Relaxed surfaces of Bi2Si3O9 (P63/m)

Miller indices refer to the conventional cell with roughly a = 6.8 Å, c = 9.5 Å. A slab's termination, or an adsorbate's site, needn't be the most stable one. Unless it was free, the lattice is the bulk crystal's, which may come from another functional.

A (0001) slab (8 Bi, 36 O and 12 Si atoms), relaxed in r2SCAN:
56
Lattice="6.8742 0 0 -3.4371 5.9532 0 0 0 34.0393" pbc="T T F"
Bi 0 3.969 7.537
O 0.791 2.386 8.553
O -1.766 4.075 8.553
O 0.975 5.445 8.553
O 1.489 0.331 10.012
O 5.843 1.124 10.012
Si 0.514 1.641 9.967
O 2.979 4.498 10.012
Si -2.273 4.687 9.967
Si 1.759 5.578 9.967
O 0.915 2.527 11.246
O -1.706 3.898 11.246
O 0.792 5.482 11.246
Bi 3.437 1.984 12.025
Bi 0 3.969 12.545
O 2.573 0.473 13.302
O 5.178 1.992 13.302
O 2.561 3.488 13.302
Si 1.689 0.392 14.648
Si 5.691 1.267 14.648
O 0.453 1.461 14.65
Si 2.932 4.295 14.648
O -2.398 4.831 14.65
O 1.945 5.615 14.65
O 2.58 0.474 15.99
O 5.173 1.997 15.99
O 2.558 3.482 15.99
Bi 0 3.969 16.789
Bi 3.437 1.984 17.25
O 0.88 2.472 18.049
O -1.736 3.956 18.049
O 0.857 5.479 18.049
O 1.492 0.338 19.389
O 5.835 1.123 19.389
Si 0.505 1.658 19.391
O 2.984 4.492 19.389
Si -2.254 4.687 19.391
Si 1.748 5.562 19.391
O 0.877 2.465 20.737
O -1.74 3.961 20.737
O 0.864 5.48 20.737
Bi 3.437 1.984 21.494
Bi 0 3.969 22.014
O 2.646 0.471 22.793
O 5.143 2.056 22.793
O 2.522 3.427 22.793
O 0.458 1.455 24.027
O -2.406 4.829 24.027
O 1.948 5.623 24.027
Si 1.678 0.375 24.072
Si 5.71 1.266 24.072
Si 2.923 4.312 24.072
O 2.462 0.508 25.486
O 5.203 1.878 25.486
O 2.646 3.567 25.486
Bi 3.437 1.984 26.503

A (0001) slab (12 Bi, 54 O and 18 Si atoms), relaxed in r2SCAN with the first 30 atoms held:
84
Lattice="6.8742 0 0 -3.4371 5.9532 0 0 0 43.6551" pbc="T T F"
Bi 0 3.969 16.846
Bi 3.437 1.984 17.193
O 0.877 2.47 18.082
O -1.737 3.959 18.082
O 0.86 5.478 18.082
O 1.488 0.332 19.424
O 5.843 1.123 19.424
Si 0.513 1.653 19.424
O 2.98 4.498 19.424
Si -2.262 4.683 19.424
Si 1.749 5.571 19.424
O 0.877 2.47 20.765
O -1.737 3.959 20.765
O 0.86 5.478 20.765
Bi 3.437 1.984 21.654
Bi 0 3.969 22.001
O 2.578 0.475 22.89
O 5.174 1.994 22.89
O 2.56 3.483 22.89
Si 1.688 0.382 24.232
Si 5.699 1.27 24.232
O 0.457 1.455 24.232
Si 2.924 4.3 24.232
O -2.406 4.83 24.232
O 1.949 5.622 24.232
O 2.578 0.475 25.573
O 5.174 1.994 25.573
O 2.56 3.483 25.573
Bi 0 3.969 26.462
Bi 3.437 1.984 26.809
Bi 0 3.969 7.511
O 0.789 2.386 8.529
O -1.766 4.077 8.529
O 0.976 5.444 8.529
Si 0.513 1.641 9.943
Si -2.272 4.688 9.943
Si 1.759 5.577 9.943
O 1.489 0.332 9.989
O 5.843 1.123 9.989
O 2.98 4.498 9.989
O 0.915 2.527 11.222
O -1.706 3.898 11.222
O 0.792 5.482 11.222
Bi 3.437 1.984 11.996
Bi 0 3.969 12.523
O 2.578 0.47 13.274
O 5.178 1.998 13.274
O 2.555 3.486 13.274
Si 1.69 0.384 14.616
Si 5.697 1.271 14.616
O 0.458 1.459 14.618
Si 2.925 4.298 14.616
O -2.403 4.827 14.618
O 1.945 5.621 14.618
O 2.578 0.466 15.961
O 5.182 2 15.961
O 2.552 3.488 15.961
O 0.885 2.466 27.694
O -1.744 3.954 27.694
O 0.859 5.487 27.694
O 1.493 0.332 29.037
O 5.84 1.126 29.037
Si 0.512 1.655 29.039
O 2.979 4.494 29.037
Si -2.26 4.682 29.039
Si 1.748 5.569 29.039
O 0.882 2.468 30.381
O -1.741 3.955 30.381
O 0.859 5.483 30.381
Bi 3.437 1.984 31.132
Bi 0 3.969 31.659
O 2.646 0.471 32.434
O 5.143 2.055 32.434
O 2.523 3.426 32.434
Si 1.678 0.376 33.712
Si 5.71 1.265 33.712
O 0.457 1.455 33.666
Si 2.924 4.312 33.712
O -2.406 4.83 33.666
O 1.948 5.622 33.666
O 2.461 0.509 35.126
O 5.203 1.876 35.126
O 2.648 3.568 35.126
Bi 3.437 1.984 36.144
